Relaxed structures from a DFT study of Cl substituting for Al at the coincidence interface of RhAl(110) with O-terminated α-quartz SiO2(0001)

They can include metastable forms and reference structures, such as a clean host or a free molecule. Learned potentials proposed many of the starting structures, and made any amorphous part.

A slab (Al60ClO72Rh61Si30, net moment 1.9 μB), relaxed in r2SCAN with the first 38 atoms held:
224
Lattice="0 8.4245 0 -14.8926 0 0 0 0 36.87" pbc="T T F"
Si -5.125 2.963 15.341
Si -7.641 7.001 15.289
Si -2.621 7.114 15.312
Si -10.2 2.523 15.372
Si -0.187 2.791 15.373
Si -12.622 6.789 15.406
O -1.437 8.027 15.895
O -3.936 3.695 16.121
O -11.61 2.44 16.175
O -14.025 6.661 16.205
O -8.972 6.839 16.205
O -6.437 7.47 16.239
O -1.427 2.673 16.416
O -6.325 2.757 16.416
O -9.073 2.814 16.507
O -14.063 3.468 16.507
O -3.625 6.866 16.564
O -11.574 7.216 16.624
Al -0.347 7.653 17.193
Al -12.498 3.417 17.413
Al -9.851 7.687 17.483
Al -3.614 3.521 17.828
Al -6.742 3.625 17.899
Al -0.682 3.595 17.859
Al -6.664 7.776 17.946
Al -9.608 3.59 18.023
Al -3.731 7.873 18.018
Rh -2.101 1.332 18.122
Al -12.581 7.77 18.12
Rh -14.122 1.272 18.214
Rh -8.294 1.284 18.189
Rh -11.154 1.368 18.217
Rh -5.258 1.433 18.183
Rh -11.219 5.459 18.215
Rh -14.065 5.607 18.196
Rh -8.239 5.644 18.19
Rh -5.18 5.597 18.221
Rh -2.212 5.625 18.195
O -2.748 1.037 6.5
O -8.439 1.5 6.645
O -6.134 5.411 6.629
O -11.155 5.582 6.607
O -4.101 1.053 6.682
O -13.622 1.513 6.816
O -1.945 4.7 6.778
O -10.156 6.41 7.567
O -5.233 6.356 7.578
O -7.538 2.224 7.77
O -12.613 2.353 7.75
Si -8.527 0.997 8.18
Si -3.429 1.278 8.245
Si -11.076 5.219 8.181
Si -6.109 5.15 8.224
Si -2.045 4.263 8.331
Si -13.466 1.124 8.383
O -2.78 2.786 8.406
O -10.401 3.881 8.716
O -7.964 8.016 8.658
O -12.764 8.184 8.821
O -2.747 8.321 8.808
O -5.371 3.91 8.883
O -9.789 1.352 9.119
O -0.624 3.972 9.094
O -2.64 5.585 9.111
O -4.755 1.387 9.22
O -7.347 5.526 9.182
O -12.265 5.623 9.19
O -14.657 1.445 9.415
Si -10.301 2.715 9.816
Si -7.879 6.906 9.822
Si -2.874 7.041 9.807
Si -12.751 6.986 9.907
Si -5.294 2.707 9.957
Si -0.333 2.789 10.14
O -11.739 2.402 10.497
O -9.327 6.581 10.476
O -14.214 6.783 10.521
O -4.344 6.965 10.495
O -6.757 2.419 10.594
O -1.681 2.394 10.929
O -9.271 3.175 10.969
O -1.809 7.322 11.015
O -6.887 7.451 10.974
O -4.261 3.161 11.122
O -11.75 7.338 11.13
O -14.118 3.274 11.21
Si -5.421 7.315 11.644
Si -12.656 2.884 11.743
Si -7.829 2.985 11.664
Si -10.259 7.104 11.69
Si -0.361 7.159 11.691
Si -2.863 2.932 11.886
O -9.689 0.086 12.223
O -7.355 4.411 12.238
O -5.077 0.289 12.391
O -12.023 4.199 12.416
O -14.749 0.049 12.515
O -2.445 4.347 12.542
O -12.724 1.698 12.84
O -0.383 5.97 12.783
O -5.463 6.132 12.751
O -7.978 1.951 12.9
O -10.267 6.045 12.927
O -3.006 1.811 13.03
Si -8.834 0.704 13.44
Si -6.4 4.995 13.406
Si -13.698 0.651 13.589
Si -4.081 0.746 13.584
Si -11.129 4.848 13.582
Si -1.36 4.96 13.558
O -5.506 3.807 14.017
O -0.426 3.775 14.144
O -3.325 7.839 14.07
O -7.843 8.046 14.074
O -10.203 3.737 14.289
O -12.767 7.931 14.273
O -9.878 1.15 14.602
O -7.311 5.573 14.606
O -12.121 5.423 14.739
O -14.468 1.421 14.797
O -4.812 1.446 14.835
O -2.077 5.683 14.8
Al -0.717 1.444 20.141
Al -6.706 1.46 20.132
Al -3.685 1.472 20.079
Rh -2.199 3.545 20.118
Rh -14.124 3.568 20.133
Al -6.684 5.682 20.123
Al -3.691 5.669 20.149
Al -0.727 5.674 20.113
Al -9.66 1.449 20.17
Al -12.637 1.463 20.166
Rh -11.14 3.546 20.187
Rh -8.149 3.574 20.157
Rh -5.185 3.572 20.158
Al -12.632 5.65 20.189
Al -9.664 5.677 20.161
Rh -14.135 7.743 20.19
Rh -11.118 7.767 20.183
Rh -8.161 7.779 20.184
Rh -5.186 7.798 20.159
Rh -2.22 7.8 20.169
Al -12.639 3.561 22.228
Al -9.657 3.567 22.23
Al -6.662 3.573 22.226
Al -3.695 3.567 22.206
Al -0.709 3.566 22.195
Rh -2.206 5.67 22.249
Al -12.633 7.776 22.218
Al -9.637 7.779 22.244
Al -6.684 7.788 22.221
Al -3.688 7.793 22.212
Al -0.728 7.779 22.228
Rh -14.122 1.457 22.255
Rh -11.144 1.46 22.286
Rh -8.164 1.48 22.273
Rh -5.182 1.467 22.252
Rh -2.209 1.482 22.257
Rh -14.131 5.672 22.271
Rh -11.139 5.675 22.276
Rh -8.156 5.671 22.273
Rh -5.187 5.693 22.259
Al -0.717 1.47 24.35
Rh -14.126 3.573 24.338
Rh -5.185 3.582 24.336
Rh -2.206 3.581 24.333
Al -12.633 5.676 24.35
Al -3.697 5.681 24.345
Rh -14.119 7.786 24.332
Rh -11.137 7.784 24.347
Rh -5.189 7.792 24.346
Rh -2.212 7.793 24.334
Al -12.642 1.468 24.371
Al -9.657 1.471 24.371
Al -6.667 1.474 24.355
Al -3.69 1.476 24.359
Rh -11.142 3.576 24.352
Rh -8.159 3.574 24.357
Al -9.646 5.676 24.36
Al -6.672 5.68 24.365
Al -0.724 5.68 24.362
Rh -8.161 7.793 24.351
Rh -14.13 1.456 26.426
Rh -11.145 1.467 26.43
Rh -8.164 1.469 26.426
Rh -5.188 1.488 26.417
Rh -2.187 1.472 26.428
Rh -14.106 5.69 26.396
Rh -11.137 5.676 26.415
Rh -8.165 5.679 26.422
Rh -5.182 5.668 26.432
Rh -2.227 5.694 26.407
Al -12.638 3.571 26.474
Al -9.654 3.572 26.487
Al -6.674 3.575 26.503
Al -3.692 3.58 26.457
Al -0.718 3.565 26.486
Al -12.611 7.789 26.454
Al -9.655 7.785 26.485
Al -6.677 7.789 26.475
Al -3.718 7.798 26.452
Al -0.709 7.803 26.47
Rh -11.151 3.549 28.476
Rh -5.136 3.479 28.501
Rh -8.177 3.576 28.488
Rh -2.256 3.609 28.456
Rh -14.11 3.657 28.455
Al -0.714 5.645 28.547
Rh -14.091 7.673 28.474
Rh -2.205 7.687 28.468
Rh -11.149 7.791 28.475
Rh -8.165 7.784 28.477
Rh -5.205 7.786 28.457
Al -3.581 1.385 28.58
Al -12.763 1.461 28.638
Al -9.66 1.457 28.625
Al -6.68 1.463 28.627
Al -12.592 5.657 28.64
Al -9.675 5.678 28.621
Al -6.678 5.671 28.592
Al -3.734 5.751 28.692
Rh -0.674 1.481 28.817
Al -0.705 8.115 30.333
Cl -3.753 4.341 30.543

A slab (Al60ClO72Rh61Si30, net moment 0.1 μB), relaxed in r2SCAN with the first 38 atoms held:
224
Lattice="0 8.4245 0 -14.8926 0 0 0 0 36.87" pbc="T T F"
Si -5.125 2.963 15.341
Si -7.641 7.001 15.289
Si -2.621 7.114 15.312
Si -10.2 2.523 15.372
Si -0.187 2.791 15.373
Si -12.622 6.789 15.406
O -1.437 8.027 15.895
O -3.936 3.695 16.121
O -11.61 2.44 16.175
O -14.025 6.661 16.205
O -8.972 6.839 16.205
O -6.437 7.47 16.239
O -1.427 2.673 16.416
O -6.325 2.757 16.416
O -9.073 2.814 16.507
O -14.063 3.468 16.507
O -3.625 6.866 16.564
O -11.574 7.216 16.624
Al -0.347 7.653 17.193
Al -12.498 3.417 17.413
Al -9.851 7.687 17.483
Al -3.614 3.521 17.828
Al -6.742 3.625 17.899
Al -0.682 3.595 17.859
Al -6.664 7.776 17.946
Al -9.608 3.59 18.023
Al -3.731 7.873 18.018
Rh -2.101 1.332 18.122
Al -12.581 7.77 18.12
Rh -14.122 1.272 18.214
Rh -8.294 1.284 18.189
Rh -11.154 1.368 18.217
Rh -5.258 1.433 18.183
Rh -11.219 5.459 18.215
Rh -14.065 5.607 18.196
Rh -8.239 5.644 18.19
Rh -5.18 5.597 18.221
Rh -2.212 5.625 18.195
O -2.749 1.036 6.5
O -8.44 1.498 6.645
O -6.133 5.414 6.63
O -11.155 5.581 6.607
O -4.102 1.054 6.683
O -13.623 1.512 6.816
O -1.946 4.7 6.778
O -10.155 6.41 7.567
O -5.232 6.357 7.581
O -12.614 2.353 7.75
O -7.537 2.223 7.768
Si -8.527 0.996 8.18
Si -3.429 1.278 8.245
Si -11.076 5.218 8.18
Si -6.108 5.151 8.225
Si -2.045 4.263 8.332
Si -13.467 1.123 8.383
O -2.78 2.786 8.406
O -10.401 3.881 8.716
O -7.964 8.015 8.657
O -12.765 8.184 8.82
O -2.747 8.321 8.808
O -5.372 3.909 8.882
O -9.788 1.351 9.119
O -0.624 3.972 9.094
O -2.64 5.585 9.111
O -4.755 1.387 9.22
O -7.347 5.525 9.182
O -12.265 5.623 9.19
O -14.658 1.445 9.416
Si -10.3 2.714 9.815
Si -7.879 6.905 9.822
Si -2.874 7.041 9.807
Si -12.751 6.986 9.907
Si -5.293 2.707 9.956
Si -0.333 2.789 10.14
O -11.738 2.401 10.497
O -9.327 6.581 10.476
O -14.214 6.782 10.521
O -4.344 6.965 10.496
O -6.757 2.419 10.594
O -1.681 2.394 10.93
O -9.271 3.175 10.969
O -1.808 7.322 11.014
O -6.887 7.451 10.973
O -4.26 3.162 11.121
O -11.75 7.338 11.13
O -14.117 3.273 11.21
Si -5.421 7.315 11.644
Si -12.656 2.884 11.743
Si -7.829 2.985 11.664
Si -10.259 7.104 11.69
Si -0.361 7.159 11.691
Si -2.863 2.932 11.886
O -9.689 0.086 12.223
O -7.355 4.411 12.238
O -5.077 0.289 12.391
O -12.022 4.199 12.415
O -14.748 0.05 12.515
O -2.445 4.348 12.542
O -12.723 1.698 12.84
O -0.383 5.97 12.783
O -5.463 6.132 12.751
O -7.978 1.951 12.9
O -10.267 6.045 12.927
O -3.006 1.811 13.03
Si -8.833 0.705 13.44
Si -6.4 4.995 13.406
Si -13.698 0.651 13.589
Si -4.081 0.746 13.584
Si -11.129 4.848 13.582
Si -1.36 4.96 13.559
O -5.506 3.807 14.016
O -0.426 3.775 14.144
O -3.324 7.84 14.069
O -7.843 8.046 14.074
O -10.203 3.737 14.289
O -12.767 7.931 14.273
O -9.878 1.15 14.602
O -7.311 5.573 14.606
O -12.121 5.423 14.739
O -14.468 1.421 14.797
O -4.812 1.446 14.835
O -2.077 5.683 14.8
Al -0.718 1.442 20.142
Al -6.706 1.46 20.133
Al -3.685 1.47 20.081
Rh -2.199 3.54 20.118
Rh -14.125 3.568 20.134
Al -6.683 5.681 20.123
Al -3.691 5.667 20.148
Al -0.727 5.672 20.112
Al -12.638 1.464 20.167
Al -9.659 1.451 20.171
Rh -11.141 3.546 20.187
Rh -8.149 3.574 20.157
Rh -5.185 3.568 20.158
Al -12.631 5.65 20.189
Al -9.665 5.677 20.16
Rh -14.135 7.743 20.19
Rh -11.118 7.768 20.183
Rh -8.161 7.78 20.184
Rh -5.186 7.796 20.159
Rh -2.22 7.799 20.169
Al -12.64 3.563 22.23
Al -9.657 3.569 22.229
Al -6.661 3.572 22.227
Al -3.694 3.564 22.208
Al -0.711 3.565 22.197
Rh -2.206 5.665 22.245
Al -12.633 7.777 22.218
Al -9.638 7.782 22.244
Al -6.683 7.788 22.221
Al -3.688 7.79 22.211
Al -0.728 7.777 22.228
Rh -14.124 1.459 22.256
Rh -11.144 1.462 22.285
Rh -8.162 1.482 22.274
Rh -5.181 1.464 22.255
Rh -2.21 1.479 22.262
Rh -14.13 5.672 22.27
Rh -11.139 5.678 22.277
Rh -8.158 5.673 22.271
Rh -5.186 5.689 22.256
Rh -14.128 3.577 24.34
Rh -5.184 3.579 24.339
Rh -2.206 3.58 24.338
Al -3.695 5.679 24.342
Rh -14.12 7.788 24.33
Rh -11.137 7.787 24.347
Rh -8.161 7.798 24.35
Rh -5.189 7.79 24.344
Rh -2.213 7.783 24.332
Al -12.641 1.472 24.366
Al -9.657 1.476 24.367
Al -6.658 1.476 24.364
Al -3.689 1.473 24.367
Al -0.726 1.47 24.356
Rh -11.142 3.582 24.351
Rh -8.16 3.578 24.356
Al -12.636 5.681 24.354
Al -9.646 5.681 24.363
Al -6.679 5.682 24.355
Al -0.717 5.678 24.356
Rh -14.13 1.462 26.412
Rh -11.143 1.476 26.425
Rh -8.163 1.477 26.42
Rh -5.175 1.487 26.444
Rh -2.203 1.462 26.443
Rh -14.106 5.697 26.404
Rh -11.138 5.685 26.418
Rh -8.167 5.688 26.426
Rh -5.195 5.674 26.403
Rh -2.21 5.682 26.398
Al -12.638 3.579 26.471
Al -9.654 3.581 26.486
Al -6.675 3.582 26.5
Al -3.691 3.573 26.471
Al -0.726 3.559 26.504
Al -12.613 7.797 26.452
Al -9.655 7.793 26.483
Al -6.677 7.794 26.474
Al -3.716 7.79 26.452
Al -0.713 7.806 26.463
Rh -11.151 3.565 28.473
Rh -8.178 3.577 28.488
Rh -5.163 3.644 28.495
Rh -14.1 3.674 28.456
Rh -2.269 3.726 28.498
Rh -14.104 7.708 28.466
Rh -2.196 7.698 28.468
Rh -11.149 7.805 28.472
Rh -8.166 7.794 28.475
Rh -5.208 7.818 28.459
Al -12.756 1.474 28.626
Al -9.663 1.47 28.619
Al -6.682 1.487 28.6
Al -12.596 5.683 28.645
Al -9.671 5.69 28.625
Al -6.675 5.69 28.628
Al -0.704 5.663 28.595
Al -3.745 5.765 28.581
Al -3.569 1.37 28.656
Rh -0.652 1.532 28.801
Al -0.707 8.173 30.325
Cl -3.576 2.794 30.491

A slab (Al60ClO72Rh61Si30, net moment 0.1 μB), relaxed in r2SCAN with the first 38 atoms held:
224
Lattice="0 8.4245 0 -14.8926 0 0 0 0 36.87" pbc="T T F"
Si -5.125 2.963 15.341
Si -7.641 7.001 15.289
Si -2.621 7.114 15.312
Si -10.2 2.523 15.372
Si -0.187 2.791 15.373
Si -12.622 6.789 15.406
O -1.437 8.027 15.895
O -3.936 3.695 16.121
O -11.61 2.44 16.175
O -14.025 6.661 16.205
O -8.972 6.839 16.205
O -6.437 7.47 16.239
O -1.427 2.673 16.416
O -6.325 2.757 16.416
O -9.073 2.814 16.507
O -14.063 3.468 16.507
O -3.625 6.866 16.564
O -11.574 7.216 16.624
Al -0.347 7.653 17.193
Al -12.498 3.417 17.413
Al -9.851 7.687 17.483
Al -3.614 3.521 17.828
Al -6.742 3.625 17.899
Al -0.682 3.595 17.859
Al -6.664 7.776 17.946
Al -9.608 3.59 18.023
Al -3.731 7.873 18.018
Rh -2.101 1.332 18.122
Al -12.581 7.77 18.12
Rh -14.122 1.272 18.214
Rh -8.294 1.284 18.189
Rh -11.154 1.368 18.217
Rh -5.258 1.433 18.183
Rh -11.219 5.459 18.215
Rh -14.065 5.607 18.196
Rh -8.239 5.644 18.19
Rh -5.18 5.597 18.221
Rh -2.212 5.625 18.195
O -2.75 1.038 6.499
O -8.439 1.5 6.646
O -6.135 5.409 6.628
O -11.153 5.582 6.607
O -4.103 1.056 6.682
O -13.624 1.513 6.816
O -1.944 4.702 6.778
O -10.154 6.41 7.567
O -5.233 6.354 7.576
O -12.614 2.353 7.75
O -7.538 2.225 7.771
Si -8.527 0.997 8.181
Si -3.429 1.279 8.244
Si -6.109 5.149 8.224
Si -11.075 5.219 8.18
Si -2.045 4.264 8.331
Si -13.467 1.123 8.382
O -2.779 2.787 8.406
O -10.401 3.881 8.715
O -7.963 8.016 8.658
O -12.766 8.184 8.82
O -2.747 8.321 8.807
O -5.371 3.909 8.883
O -9.788 1.351 9.119
O -0.624 3.973 9.096
O -2.641 5.586 9.11
O -4.755 1.387 9.22
O -7.346 5.526 9.182
O -12.264 5.623 9.19
O -14.658 1.445 9.415
Si -10.301 2.714 9.815
Si -7.878 6.906 9.822
Si -2.874 7.041 9.807
Si -12.75 6.986 9.907
Si -5.294 2.707 9.957
Si -0.334 2.789 10.14
O -11.739 2.402 10.496
O -9.326 6.581 10.476
O -14.213 6.781 10.522
O -4.343 6.965 10.496
O -6.758 2.419 10.594
O -1.681 2.393 10.93
O -9.271 3.175 10.969
O -1.808 7.322 11.013
O -6.887 7.452 10.974
O -4.261 3.162 11.122
O -11.749 7.339 11.129
O -14.118 3.273 11.211
Si -5.421 7.315 11.644
Si -12.656 2.884 11.743
Si -7.829 2.985 11.664
Si -10.259 7.104 11.69
Si -0.36 7.159 11.69
Si -2.863 2.932 11.886
O -9.689 0.086 12.223
O -7.355 4.411 12.238
O -5.077 0.289 12.391
O -12.023 4.199 12.415
O -14.748 0.05 12.514
O -2.445 4.348 12.542
O -12.723 1.698 12.84
O -0.383 5.971 12.783
O -5.463 6.132 12.752
O -7.978 1.952 12.901
O -10.267 6.045 12.926
O -3.006 1.811 13.031
Si -8.834 0.705 13.44
Si -6.4 4.995 13.406
Si -13.698 0.651 13.589
Si -4.081 0.746 13.585
Si -11.129 4.848 13.581
Si -1.36 4.96 13.559
O -5.506 3.807 14.017
O -0.426 3.776 14.144
O -3.324 7.839 14.069
O -7.842 8.046 14.074
O -10.204 3.737 14.289
O -12.768 7.931 14.273
O -9.878 1.15 14.602
O -7.311 5.573 14.606
O -12.121 5.423 14.739
O -14.468 1.421 14.796
O -4.812 1.446 14.835
O -2.077 5.683 14.8
Al -0.717 1.444 20.141
Al -6.706 1.46 20.132
Al -3.685 1.472 20.079
Rh -2.199 3.545 20.118
Rh -14.124 3.568 20.133
Al -6.684 5.682 20.123
Al -3.691 5.669 20.149
Al -0.727 5.674 20.113
Al -9.66 1.449 20.17
Al -12.637 1.463 20.166
Rh -11.14 3.546 20.187
Rh -8.149 3.574 20.157
Rh -5.185 3.572 20.158
Al -12.632 5.65 20.189
Al -9.664 5.677 20.161
Rh -14.135 7.743 20.19
Rh -11.118 7.767 20.183
Rh -8.161 7.779 20.184
Rh -5.186 7.798 20.159
Rh -2.22 7.8 20.169
Al -12.639 3.561 22.228
Al -9.657 3.567 22.23
Al -6.662 3.573 22.226
Al -3.695 3.567 22.206
Al -0.71 3.566 22.195
Rh -2.207 5.67 22.249
Al -12.633 7.776 22.218
Al -9.637 7.779 22.244
Al -6.684 7.788 22.221
Al -3.688 7.793 22.212
Al -0.728 7.779 22.228
Rh -14.122 1.457 22.255
Rh -11.144 1.46 22.286
Rh -8.164 1.48 22.272
Rh -5.182 1.467 22.252
Rh -2.209 1.482 22.257
Rh -14.131 5.672 22.271
Rh -11.139 5.675 22.276
Rh -8.156 5.671 22.273
Rh -5.187 5.693 22.259
Al -0.717 1.47 24.35
Rh -14.127 3.574 24.338
Rh -5.185 3.582 24.336
Rh -2.206 3.581 24.333
Al -12.634 5.677 24.35
Al -3.698 5.681 24.345
Rh -14.12 7.786 24.332
Rh -11.137 7.784 24.347
Rh -5.189 7.792 24.345
Rh -2.212 7.793 24.334
Al -12.642 1.468 24.371
Al -9.657 1.471 24.371
Al -6.667 1.474 24.355
Al -3.69 1.476 24.359
Rh -11.142 3.576 24.352
Rh -8.16 3.574 24.357
Al -9.646 5.676 24.36
Al -6.672 5.68 24.365
Al -0.725 5.68 24.362
Rh -8.162 7.793 24.351
Rh -14.131 1.456 26.426
Rh -11.145 1.467 26.43
Rh -8.165 1.469 26.426
Rh -5.188 1.488 26.417
Rh -2.187 1.472 26.428
Rh -14.107 5.69 26.396
Rh -11.137 5.676 26.415
Rh -8.165 5.679 26.422
Rh -5.182 5.669 26.433
Rh -2.227 5.695 26.407
Al -12.639 3.571 26.474
Al -9.654 3.572 26.487
Al -6.674 3.575 26.503
Al -3.693 3.58 26.457
Al -0.718 3.566 26.486
Al -12.612 7.789 26.454
Al -9.656 7.785 26.485
Al -6.677 7.789 26.475
Al -3.718 7.799 26.452
Al -0.71 7.804 26.47
Rh -11.151 3.549 28.476
Rh -5.136 3.478 28.501
Rh -8.177 3.576 28.488
Rh -2.257 3.61 28.455
Rh -14.11 3.657 28.455
Al -0.714 5.645 28.547
Rh -14.091 7.672 28.474
Rh -2.206 7.687 28.467
Rh -11.149 7.791 28.474
Rh -8.165 7.785 28.477
Rh -5.205 7.786 28.457
Al -3.58 1.385 28.58
Al -12.763 1.46 28.639
Al -9.661 1.457 28.625
Al -6.68 1.463 28.627
Al -12.592 5.657 28.64
Al -9.675 5.678 28.621
Al -6.678 5.671 28.591
Al -3.734 5.751 28.691
Rh -0.675 1.481 28.818
Al -0.705 8.115 30.333
Cl -3.765 4.342 30.543

A slab (Al60ClO72Rh61Si30, net moment 1.9 μB), relaxed in r2SCAN with the first 38 atoms held:
224
Lattice="0 8.4245 0 -14.8926 0 0 0 0 36.87" pbc="T T F"
Si -5.125 2.963 15.341
Si -7.641 7.001 15.289
Si -2.621 7.114 15.312
Si -10.2 2.523 15.372
Si -0.187 2.791 15.373
Si -12.622 6.789 15.406
O -1.437 8.027 15.895
O -3.936 3.695 16.121
O -11.61 2.44 16.175
O -14.025 6.661 16.205
O -8.972 6.839 16.205
O -6.437 7.47 16.239
O -1.427 2.673 16.416
O -6.325 2.757 16.416
O -9.073 2.814 16.507
O -14.063 3.468 16.507
O -3.625 6.866 16.564
O -11.574 7.216 16.624
Al -0.347 7.653 17.193
Al -12.498 3.417 17.413
Al -9.851 7.687 17.483
Al -3.614 3.521 17.828
Al -6.742 3.625 17.899
Al -0.682 3.595 17.859
Al -6.664 7.776 17.946
Al -9.608 3.59 18.023
Al -3.731 7.873 18.018
Rh -2.101 1.332 18.122
Al -12.581 7.77 18.12
Rh -14.122 1.272 18.214
Rh -8.294 1.284 18.189
Rh -11.154 1.368 18.217
Rh -5.258 1.433 18.183
Rh -11.219 5.459 18.215
Rh -14.065 5.607 18.196
Rh -8.239 5.644 18.19
Rh -5.18 5.597 18.221
Rh -2.212 5.625 18.195
O -2.75 1.035 6.5
O -8.439 1.5 6.645
O -6.137 5.407 6.628
O -11.154 5.581 6.606
O -4.103 1.056 6.682
O -13.625 1.512 6.815
O -1.945 4.701 6.778
O -10.154 6.409 7.567
O -5.234 6.352 7.574
O -12.615 2.352 7.749
O -7.538 2.224 7.77
Si -8.526 0.997 8.18
Si -3.429 1.279 8.245
Si -6.11 5.148 8.223
Si -11.075 5.218 8.18
Si -2.044 4.263 8.332
Si -13.468 1.123 8.382
O -2.779 2.786 8.407
O -10.401 3.88 8.715
O -7.962 8.015 8.657
O -12.766 8.183 8.819
O -2.747 8.321 8.808
O -5.371 3.909 8.883
O -9.788 1.351 9.119
O -0.624 3.972 9.095
O -2.64 5.585 9.111
O -4.755 1.387 9.22
O -7.346 5.526 9.182
O -12.264 5.623 9.19
O -14.658 1.444 9.415
Si -10.3 2.714 9.815
Si -7.878 6.906 9.822
Si -2.874 7.041 9.807
Si -12.75 6.985 9.906
Si -5.293 2.706 9.957
Si -0.334 2.788 10.14
O -11.738 2.402 10.497
O -9.326 6.581 10.476
O -14.213 6.782 10.522
O -4.343 6.965 10.496
O -6.757 2.419 10.594
O -1.681 2.393 10.93
O -9.271 3.176 10.968
O -1.808 7.322 11.014
O -6.886 7.451 10.974
O -4.26 3.161 11.122
O -11.749 7.338 11.129
O -14.118 3.272 11.21
Si -5.421 7.315 11.644
Si -12.655 2.884 11.743
Si -7.829 2.985 11.664
Si -10.259 7.104 11.69
Si -0.36 7.159 11.691
Si -2.863 2.932 11.886
O -9.689 0.086 12.223
O -7.354 4.411 12.238
O -5.077 0.289 12.391
O -12.023 4.199 12.415
O -14.748 0.05 12.514
O -2.445 4.348 12.541
O -12.723 1.698 12.841
O -0.383 5.971 12.784
O -5.463 6.132 12.752
O -7.978 1.952 12.9
O -10.267 6.045 12.926
O -3.006 1.812 13.031
Si -8.834 0.704 13.44
Si -6.4 4.995 13.406
Si -13.698 0.651 13.589
Si -4.081 0.746 13.585
Si -11.129 4.848 13.581
Si -1.36 4.96 13.559
O -5.506 3.806 14.017
O -0.426 3.776 14.144
O -3.324 7.84 14.069
O -7.842 8.046 14.074
O -10.204 3.737 14.289
O -12.767 7.931 14.273
O -9.878 1.15 14.602
O -7.311 5.573 14.606
O -12.121 5.423 14.739
O -14.468 1.421 14.797
O -4.812 1.446 14.835
O -2.077 5.683 14.8
Al -0.718 1.442 20.141
Al -6.706 1.459 20.131
Al -3.684 1.47 20.081
Rh -2.198 3.541 20.119
Rh -14.127 3.57 20.136
Al -6.685 5.681 20.125
Al -3.689 5.667 20.149
Al -0.727 5.673 20.115
Al -9.661 1.449 20.168
Al -12.638 1.462 20.165
Rh -11.142 3.547 20.183
Rh -8.148 3.574 20.155
Rh -5.183 3.569 20.155
Al -12.633 5.651 20.192
Al -9.666 5.677 20.161
Rh -14.135 7.741 20.193
Rh -11.12 7.766 20.183
Rh -8.163 7.778 20.182
Rh -5.185 7.796 20.159
Rh -2.219 7.799 20.173
Al -12.637 3.561 22.224
Al -9.66 3.568 22.221
Al -6.662 3.572 22.223
Al -3.693 3.566 22.207
Al -0.711 3.566 22.199
Al -12.635 7.777 22.223
Al -9.639 7.78 22.244
Al -6.685 7.787 22.218
Al -3.686 7.791 22.215
Al -0.726 7.778 22.233
Rh -14.124 1.458 22.253
Rh -11.143 1.46 22.278
Rh -8.164 1.48 22.269
Rh -5.181 1.466 22.252
Rh -2.209 1.48 22.263
Rh -14.129 5.674 22.284
Rh -11.141 5.677 22.28
Rh -8.163 5.672 22.274
Rh -5.185 5.69 22.256
Rh -2.204 5.667 22.251
Rh -14.119 3.561 24.333
Rh -11.139 3.571 24.339
Rh -8.169 3.576 24.346
Rh -5.187 3.579 24.332
Rh -2.203 3.582 24.34
Al -6.678 5.682 24.346
Al -3.697 5.678 24.34
Rh -14.123 7.802 24.346
Rh -11.139 7.793 24.343
Rh -8.161 7.794 24.349
Rh -5.19 7.791 24.345
Rh -2.21 7.784 24.341
Al -12.638 1.465 24.366
Al -9.656 1.471 24.367
Al -6.669 1.473 24.353
Al -3.692 1.475 24.359
Al -0.715 1.467 24.353
Al -12.631 5.681 24.367
Al -9.664 5.681 24.383
Al -0.713 5.681 24.369
Rh -14.11 1.467 26.444
Rh -11.148 1.472 26.413
Rh -8.167 1.47 26.426
Rh -5.189 1.501 26.429
Rh -2.192 1.474 26.418
Rh -14.134 5.691 26.391
Rh -11.136 5.68 26.427
Rh -8.151 5.685 26.415
Rh -5.196 5.655 26.411
Rh -2.228 5.67 26.411
Al -3.718 7.793 26.445
Al -12.609 3.607 26.46
Al -9.659 3.577 26.493
Al -6.706 3.575 26.462
Al -3.703 3.571 26.469
Al -0.689 3.557 26.478
Al -12.604 7.756 26.47
Al -9.66 7.788 26.486
Al -6.677 7.792 26.476
Al -0.695 7.81 26.511
Rh -14.03 3.647 28.44
Rh -11.15 3.508 28.466
Rh -8.152 3.578 28.488
Rh -5.209 3.557 28.543
Rh -2.244 3.639 28.514
Rh -14.041 7.653 28.518
Rh -2.217 7.686 28.478
Rh -8.157 7.786 28.478
Rh -5.2 7.799 28.453
Rh -11.135 7.853 28.467
Al -12.747 1.45 28.615
Al -3.59 1.388 28.555
Al -9.675 1.473 28.611
Al -6.692 1.458 28.646
Al -9.677 5.68 28.557
Al -6.675 5.692 28.633
Al -3.752 5.732 28.562
Al -0.755 5.651 28.556
Rh -0.674 1.507 28.771
Cl -13.571 5.501 29.957
Al -0.773 8.228 30.338
Al -3.706 3.559 30.368
